Relaxed surfaces of GaZnAsS (Pmn21)

Miller indices refer to the conventional cell with roughly a = 3.9 Å, b = 7.8 Å, c = 5.5 Å. A slab's termination, or an adsorbate's site, needn't be the most stable one. Unless it was free, the lattice is the bulk crystal's, which may come from another functional.

A (010) slab (4 As, 4 Ga, 4 S and 4 Zn atoms), relaxed in r2SCAN+rVV10:
16
Lattice="3.9089 0 0 0 5.5054 0 0 0 27.6436" pbc="T T F"
S 0 1.307 6.886
Zn 1.954 2.406 7.391
Ga 0 0.133 8.896
As 1.954 4.237 8.905
As 0 1.458 10.942
Ga 1.954 2.874 10.918
Zn 0 5.483 12.848
S 1.954 4.135 12.898
S 0 1.382 14.746
Zn 1.954 2.731 14.796
Ga 0 0.121 16.726
As 1.954 4.211 16.702
As 0 1.485 18.739
Ga 1.954 2.886 18.748
Zn 0 5.159 20.252
S 1.954 4.059 20.758

A (100) slab (6 As, 6 Ga, 6 S and 6 Zn atoms), relaxed in r2SCAN+rVV10:
24
Lattice="5.5054 0 0 0 7.7874 0 0 0 23.7122" pbc="T T F"
As 4.294 6.784 6.628
S 4.049 2.95 6.969
Ga 3.116 0.921 7.394
Zn 2.995 4.954 7.457
Ga 5.447 6.811 8.789
As 1.316 1.02 8.948
Zn 5.372 2.949 8.884
S 1.247 4.849 8.968
As 4.109 6.753 10.83
Ga 2.745 0.963 10.918
S 4.004 2.959 10.862
Zn 2.598 4.866 10.933
Zn 5.351 2.921 12.779
Ga 5.498 6.824 12.794
As 1.356 1.035 12.882
S 1.251 4.828 12.85
S 3.999 2.938 14.744
Zn 2.619 4.839 14.828
As 4.069 6.767 14.764
Ga 2.695 0.976 14.923
Zn 0.242 2.833 16.256
Ga 0.363 6.867 16.318
S 1.297 4.837 16.744
As 1.541 1.004 17.084

A (122) slab (12 As, 12 Ga, 12 S and 12 Zn atoms), relaxed in r2SCAN+rVV10 with the first 16 atoms held:
48
Lattice="9.537 0 0 3.1781 9.0181 0 0 0 23.8056" pbc="T T F"
S 6.352 0.309 10.877
As 9.458 2.535 10.925
Zn 5.617 4.815 10.882
S 6.413 7.05 10.915
Zn 8.771 7.078 10.867
Ga 8.703 0.25 10.98
Ga 2.339 2.506 10.976
As 3.206 4.753 10.99
Zn 5.593 1.448 12.816
S 6.352 3.697 12.825
Zn 5.617 8.203 12.831
S 3.235 1.421 12.863
Ga 8.703 3.638 12.928
Ga 2.339 5.895 12.924
As 9.458 5.924 12.874
As 3.206 8.141 12.939
As 3.037 4.883 6.775
As 6.304 7.15 6.77
S 6.377 0.413 6.933
S 9.519 2.646 6.937
Ga 5.353 5.09 7.446
Zn 8.577 7.429 7.434
Zn 8.561 0.623 7.451
Ga 2.175 2.786 7.504
Zn 5.643 1.424 8.872
Zn 8.781 3.718 8.905
S 9.549 5.952 8.938
Ga 5.559 8.058 8.911
As 3.228 1.316 9.048
S 6.418 3.682 8.955
Ga 2.366 5.839 8.963
As 3.141 8.123 9
S 6.391 7.005 14.719
As 6.318 0.246 14.799
Zn 2.402 2.57 14.828
S 3.229 4.779 14.792
Ga 8.732 0.257 14.922
As 9.529 2.535 14.931
Zn 5.609 4.748 14.88
Ga 8.754 6.956 14.978
Zn 5.399 8.455 16.175
Ga 5.384 1.772 16.348
Zn 11.662 6.155 16.327
Ga 8.444 4.007 16.503
S 3.161 1.432 16.742
S 3.231 8.157 16.771
As 6.128 3.877 17.12
As 9.419 6.095 17.147
